Relaxed structures: P63mc BeO(10-10) on R-3m LiRhO2(0001)

4 cells of BeO(10-10) on 6 of LiRhO2(0001), with [1-21-3] along [10-10]; the film is strained by +4.2% and −2.3% in the plane and +0.1% along its normal. The learned potential PET-MAD placed the film on the substrate, for up to three pairs of terminations. DFT then relaxed up to 6 Å on each side of the interface, with the rest of the substrate held and the rest of the film rigid, and the same atoms of each slab alone.

The interface (56 Be, 24 Li, 104 O and 24 Rh atoms), relaxed in r2SCAN+rVV10:
208
Lattice="0 5.2556 0 -9.1029 0 0 0 0 48" pbc="T T F"
Li -6.068 3.55 6.895
Li -3.034 3.55 6.895
Li 0 3.55 6.895
O -7.587 2.678 7.668
O -4.553 2.678 7.668
O -1.518 2.678 7.668
O -6.07 5.221 7.738
O -3.035 5.221 7.738
O -0.001 5.221 7.738
Rh -6.07 1.746 8.757
Rh -3.036 1.746 8.757
Rh -0.002 1.746 8.757
Rh -7.587 4.392 8.829
Rh -4.553 4.392 8.829
Rh -1.519 4.392 8.829
O -7.589 0.913 9.862
O -4.554 0.913 9.862
O -1.52 0.913 9.862
O -6.07 3.472 9.894
O -3.035 3.472 9.894
O -0.001 3.472 9.894
Li -7.582 2.633 11.106
Li -4.548 2.633 11.106
Li -1.514 2.633 11.106
Li -9.098 5.253 11.124
Li -6.063 5.253 11.124
Li -3.029 5.253 11.124
O -6.069 1.752 12.342
O -3.034 1.752 12.342
O 0 1.752 12.342
O -7.586 4.38 12.342
O -4.551 4.38 12.342
O -1.517 4.38 12.342
Rh -7.586 0.876 13.427
Rh -4.551 0.876 13.427
Rh -1.517 0.876 13.427
Rh -6.069 3.504 13.427
Rh -3.034 3.504 13.427
Rh 0 3.504 13.427
O -6.069 0 14.512
O -3.034 0 14.512
O 0 0 14.512
O -7.586 2.628 14.512
O -4.551 2.628 14.512
O -1.517 2.628 14.512
Li -6.069 1.752 15.756
Li -3.034 1.752 15.756
Li 0 1.752 15.756
Li -7.586 4.38 15.756
Li -4.551 4.38 15.756
Li -1.517 4.38 15.756
O -7.586 0.876 16.999
O -4.551 0.876 16.999
O -1.517 0.876 16.999
O -6.069 3.504 16.999
O -3.034 3.504 16.999
O 0 3.504 16.999
Rh -6.069 0 18.084
Rh -3.034 0 18.084
Rh 0 0 18.084
Rh -7.586 2.628 18.084
Rh -4.551 2.628 18.084
Rh -1.517 2.628 18.084
O -6.069 1.752 19.169
O -3.034 1.752 19.169
O 0 1.752 19.169
O -7.586 4.38 19.169
O -4.551 4.38 19.169
O -1.517 4.38 19.169
Li -7.592 0.87 20.427
Li -4.565 0.879 20.419
Li -1.525 0.882 20.414
Li -6.078 3.5 20.427
Li -3.041 3.501 20.423
Li -0.004 3.5 20.431
O -6.085 0.002 21.686
O -7.609 2.628 21.677
O -4.562 2.628 21.661
O -1.534 2.638 21.678
O -9.101 5.218 21.69
O -3.063 5.255 21.663
Rh -3.048 1.737 22.74
Rh -0.011 1.745 22.766
Rh -6.095 1.754 22.753
Rh -7.609 4.366 22.785
Rh -4.561 4.373 22.753
Rh -1.529 4.393 22.767
O -7.601 0.891 23.811
O -4.584 0.859 23.794
O -3.06 3.492 23.849
O -0.024 3.487 23.778
O -1.55 0.896 23.877
O -6.034 3.486 23.95
Li -6.273 0.01 24.737
Li -1.512 2.74 24.655
Li -4.34 2.401 24.756
Be -2.423 0.456 26.433
O -3.226 1.785 26.397
O -0.929 3.03 26.434
O -7.724 4.396 26.425
O -5.488 0.443 26.461
Be -0.13 1.722 26.549
Be -6.976 3.072 26.47
Be -4.702 4.403 26.622
Be -0.076 4.246 26.996
Be -6.933 0.307 27.116
O -0.947 0.473 27.061
Be -4.633 1.607 27.119
O -7.755 1.805 27.084
Be -2.366 2.933 27.092
O -5.479 3.106 27.077
O -3.205 4.447 27.076
Be -1.239 0.983 28.685
O -4.356 1.141 28.704
Be -8.069 2.322 28.694
O -2.091 2.45 28.692
Be -5.8 3.622 28.71
O -8.911 3.767 28.686
Be -3.497 4.944 28.705
O -6.636 5.081 28.713
O -8.915 1.147 29.446
Be -1.219 3.595 29.444
O -4.359 3.778 29.448
Be -8.066 4.91 29.45
Be -5.782 0.972 29.462
Be -3.501 2.289 29.459
O -6.635 2.458 29.456
O -2.08 5.086 29.456
Be -2.37 0.322 31.009
O -5.501 0.489 31.002
Be -0.095 1.636 31.009
O -3.225 1.803 31.002
Be -6.922 2.95 31.009
O -0.949 3.117 31.002
Be -4.646 4.264 31.009
O -7.777 4.43 31.002
Be -6.922 0.321 31.788
O -0.948 0.488 31.795
Be -4.647 1.635 31.788
O -7.775 1.802 31.795
Be -2.371 2.949 31.788
O -5.499 3.116 31.795
Be -0.095 4.263 31.788
O -3.223 4.43 31.795
Be -1.232 0.979 33.339
O -4.363 1.146 33.332
Be -8.06 2.293 33.339
O -2.087 2.46 33.332
Be -5.784 3.607 33.339
O -8.914 3.773 33.332
Be -3.508 4.921 33.339
O -6.639 5.087 33.332
Be -5.785 0.978 34.117
O -8.913 1.145 34.125
Be -3.509 2.292 34.117
O -6.637 2.459 34.125
Be -1.233 3.606 34.117
O -4.361 3.773 34.125
Be -8.06 4.92 34.117
O -2.085 5.087 34.125
Be -2.37 0.322 35.668
O -5.501 0.489 35.661
Be -0.095 1.636 35.668
O -3.225 1.803 35.661
Be -6.922 2.95 35.668
O -0.949 3.117 35.661
Be -4.646 4.264 35.668
O -7.777 4.43 35.661
Be -6.922 0.321 36.447
Be -4.647 1.635 36.447
Be -2.371 2.949 36.447
Be -0.095 4.263 36.447
O -0.948 0.488 36.454
O -7.775 1.802 36.454
O -5.499 3.116 36.454
O -3.223 4.43 36.454
Be -1.224 0.966 38.005
O -4.36 1.14 37.995
Be -8.051 2.28 38.005
O -2.084 2.454 37.995
Be -5.776 3.594 38.005
O -8.911 3.768 37.995
Be -3.5 4.908 38.005
O -6.636 5.082 37.995
Be -5.793 0.994 38.729
Be -3.517 2.308 38.729
Be -1.241 3.622 38.729
Be -8.069 4.936 38.729
O -8.907 1.134 38.764
O -6.631 2.447 38.764
O -4.355 3.761 38.764
O -2.08 5.075 38.764
Be -2.36 0.302 40.416
O -5.495 0.479 40.36
Be -0.084 1.616 40.416
O -3.219 1.793 40.36
Be -6.911 2.93 40.416
O -0.943 3.107 40.36
Be -4.636 4.244 40.416
O -7.771 4.421 40.36
Be -7.002 0.461 40.827
Be -4.726 1.775 40.827
Be -2.45 3.089 40.827
Be -0.174 4.403 40.827
O -0.923 0.441 41.045
O -7.75 1.755 41.045
O -5.474 3.069 41.045
O -3.199 4.383 41.045

The strained slab of P63mc BeO(10-10) alone (56 Be and 56 O atoms), relaxed in r2SCAN+rVV10:
112
Lattice="0 5.2556 0 -9.1029 0 0 0 0 28" pbc="T T F"
O -5.499 0.448 6.675
O -3.223 1.762 6.675
O -0.948 3.075 6.675
O -7.775 4.389 6.675
Be -2.477 0.468 6.882
Be -0.201 1.782 6.882
Be -7.028 3.096 6.882
Be -4.753 4.41 6.882
Be -6.937 0.31 7.295
Be -4.661 1.623 7.295
Be -2.385 2.937 7.295
Be -0.109 4.251 7.295
O -0.972 0.489 7.354
O -7.799 1.803 7.354
O -5.523 3.117 7.354
O -3.247 4.431 7.354
Be -1.265 0.998 8.989
O -4.38 1.137 8.962
Be -8.092 2.312 8.989
O -2.104 2.451 8.962
Be -5.816 3.626 8.989
O -8.931 3.765 8.961
Be -3.541 4.94 8.989
O -6.656 5.079 8.961
Be -5.799 0.967 9.717
O -8.935 1.144 9.727
Be -3.523 2.28 9.717
O -6.659 2.458 9.727
Be -1.247 3.595 9.717
O -4.384 3.772 9.727
Be -8.074 4.908 9.717
O -2.108 5.086 9.727
Be -2.391 0.322 11.28
O -5.522 0.488 11.272
Be -0.116 1.635 11.28
O -3.246 1.802 11.272
Be -6.943 2.949 11.28
O -0.97 3.116 11.272
Be -4.667 4.263 11.28
O -7.798 4.43 11.272
Be -6.943 0.32 12.058
O -0.969 0.488 12.066
Be -4.668 1.634 12.058
O -7.796 1.802 12.066
Be -2.392 2.948 12.058
O -5.52 3.115 12.066
Be -0.116 4.262 12.058
O -3.244 4.429 12.066
Be -1.254 0.979 13.609
O -4.384 1.145 13.602
Be -8.081 2.292 13.609
O -2.108 2.459 13.602
Be -5.805 3.606 13.609
O -8.935 3.773 13.602
Be -3.529 4.92 13.609
O -6.66 5.087 13.602
Be -5.806 0.977 14.388
O -8.934 1.145 14.395
Be -3.53 2.291 14.388
O -6.658 2.458 14.395
Be -1.254 3.605 14.388
O -4.382 3.772 14.395
Be -8.081 4.919 14.388
O -2.106 5.086 14.395
Be -2.391 0.322 15.939
O -5.522 0.488 15.931
Be -0.116 1.635 15.939
O -3.246 1.802 15.931
Be -6.943 2.949 15.939
O -0.97 3.116 15.931
Be -4.667 4.263 15.939
O -7.798 4.43 15.931
Be -6.943 0.32 16.717
O -0.969 0.488 16.725
Be -4.668 1.634 16.717
O -7.796 1.802 16.725
Be -2.392 2.948 16.717
O -5.52 3.115 16.725
Be -0.116 4.262 16.717
O -3.244 4.429 16.725
Be -1.245 0.966 18.276
O -4.381 1.14 18.265
Be -8.072 2.279 18.276
O -2.105 2.454 18.265
Be -5.797 3.593 18.276
O -8.932 3.767 18.265
Be -3.521 4.907 18.276
O -6.657 5.081 18.265
Be -5.814 0.994 19
O -8.928 1.133 19.034
Be -3.538 2.308 19
O -6.652 2.447 19.034
Be -1.262 3.621 19
O -4.376 3.761 19.034
Be -8.09 4.935 19
O -2.101 5.075 19.034
O -5.516 0.479 20.63
O -3.24 1.793 20.63
O -0.964 3.107 20.63
O -7.792 4.421 20.63
Be -2.381 0.302 20.687
Be -0.105 1.616 20.687
Be -6.932 2.93 20.687
Be -4.657 4.244 20.687
Be -7.022 0.461 21.097
Be -4.747 1.775 21.097
Be -2.471 3.089 21.097
Be -0.195 4.402 21.097
O -0.944 0.441 21.315
O -7.771 1.755 21.315
O -5.495 3.068 21.315
O -3.22 4.382 21.315
